Relaxed structures from a DFT study of 4H-SiC (P63mc) with Te on 6.25% of the Si sites (3.0×10²¹ cm⁻³); periodic array of neutral dopants, site beside 4 C (quasi-cubic), at the undoped r2SCAN lattice

They can include metastable forms, forms that only their symmetry keeps from distorting, and reference structures, such as a clean host or a free molecule. Many lattices were held, and may come from another functional.

A doped cell (Si15C16Te), relaxed in r2SCAN on the undoped crystal's lattice:
{"group": "P3m1", "cell": {"a": 6.156, "c": 10.077}, "sites": [["C", "1a", 0, 0, 0.1894], ["C", "1a", 0, 0, 0.6871], ["C", "1b", "1/3", "2/3", 0.9319], ["C", "1c", "2/3", "1/3", 0.4429], ["C", "3d", 0.0441, 0.5221, 0.1845], ["C", "3d", 0.1663, 0.3326, 0.4408], ["C", "3d", 0.3299, 0.1649, 0.9373], ["C", "3d", 0.5001, 0.0002, 0.6879], ["Si", "1a", 0, 0, 0.5025], ["Si", "1a", 0, 0, 0.999], ["Si", "1b", "1/3", "2/3", 0.7483], ["Si", "3d", 0.0016, 0.5008, 0.9952], ["Si", "3d", 0.1662, 0.3324, 0.2563], ["Si", "3d", 0.3322, 0.1661, 0.7499], ["Si", "3d", 0.5013, 0.0027, 0.5016], ["Te", "1c", "2/3", "1/3", 0.2051]]}

A doped cell (16 C, 15 Si and 1 Te atoms, net moment 0.1 μB), relaxed in r2SCAN on the undoped crystal's lattice:
32
Lattice="6.1556 0 0 -3.0778 5.3309 0 0 0 10.0772" pbc="T T T"
Si -1.497 2.631 0.013
Si 0.051 5.312 0.013
Te -2.77 5.153 0.124
C 3.056 0.02 1.901
C 1.517 2.678 1.885
C 4.589 2.674 1.901
C 6.063 0.053 2.177
Si 3.064 1.785 2.533
Si -1.554 4.451 2.536
Si -0.043 1.831 2.587
Si 1.47 4.452 2.587
C -0.006 1.798 4.446
C 3.07 1.781 4.418
C -1.536 4.441 4.434
C 1.518 4.437 4.446
Si 6.153 0.001 5.032
Si -1.54 2.669 5.046
Si 1.528 2.672 5.033
Si -0.004 5.33 5.046
C -1.519 2.643 6.916
C 1.534 2.668 6.872
C -3.05 5.315 6.93
C 0.029 5.324 6.916
Si 1.585 0.91 7.481
Si 0.011 3.547 7.532
Si 3.083 3.504 7.481
Si 4.646 0.872 7.558
C 1.752 1.017 9.313
C 3.073 3.305 9.313
C 0.015 3.546 9.427
C 4.672 0.857 9.455
Si 1.53 2.67 10.06
